Relaxed structures: P42/mnm MoO2(101) on P-6m2 WC(11-20)

1 cell of MoO2(101) on 2 of WC(11-20), with [010] along [1-100]; the film is strained by +2.4% and +1.0% in the plane and −1.2% along its normal. The learned potential PET-MAD placed the film on the substrate, for up to three pairs of terminations. DFT then relaxed up to 6 Å on each side of the interface, with the rest of the substrate held and the rest of the film rigid, and the same atoms of each slab alone.

The strained slab of P42/mnm MoO2(101) alone (10 Mo and 20 O atoms), relaxed in r2SCAN+rVV10:
30
Lattice="0 5.0315 0 -5.6658 0 0 0 0 24" pbc="T T F"
O -2.891 0.6 6.807
O -0.058 0.67 6.808
Mo -4.342 1.766 7.337
Mo -1.509 4.534 7.337
O -2.405 2.972 7.904
O -5.237 3.329 7.904
O -1.32 0.401 9.042
O -4.153 0.869 9.043
Mo -2.469 1.904 9.769
Mo -5.302 4.396 9.768
O -0.861 2.978 10.291
O -3.694 3.323 10.292
O -0.062 0.46 11.368
O -2.895 0.808 11.368
Mo -1.294 1.893 11.925
Mo -4.127 4.409 11.925
O -5.279 2.893 12.633
O -2.446 3.403 12.637
O -4.12 0.39 13.693
O -1.289 0.878 13.692
Mo -5.26 1.823 14.412
Mo -2.427 4.471 14.413
O -3.669 2.983 14.947
O -0.838 3.313 14.943
O -2.787 0.483 16.128
O -5.621 0.779 16.121
Mo -4.071 2.055 16.555
Mo -1.24 4.236 16.553
O -2.482 3.038 17.255
O -5.315 3.257 17.252
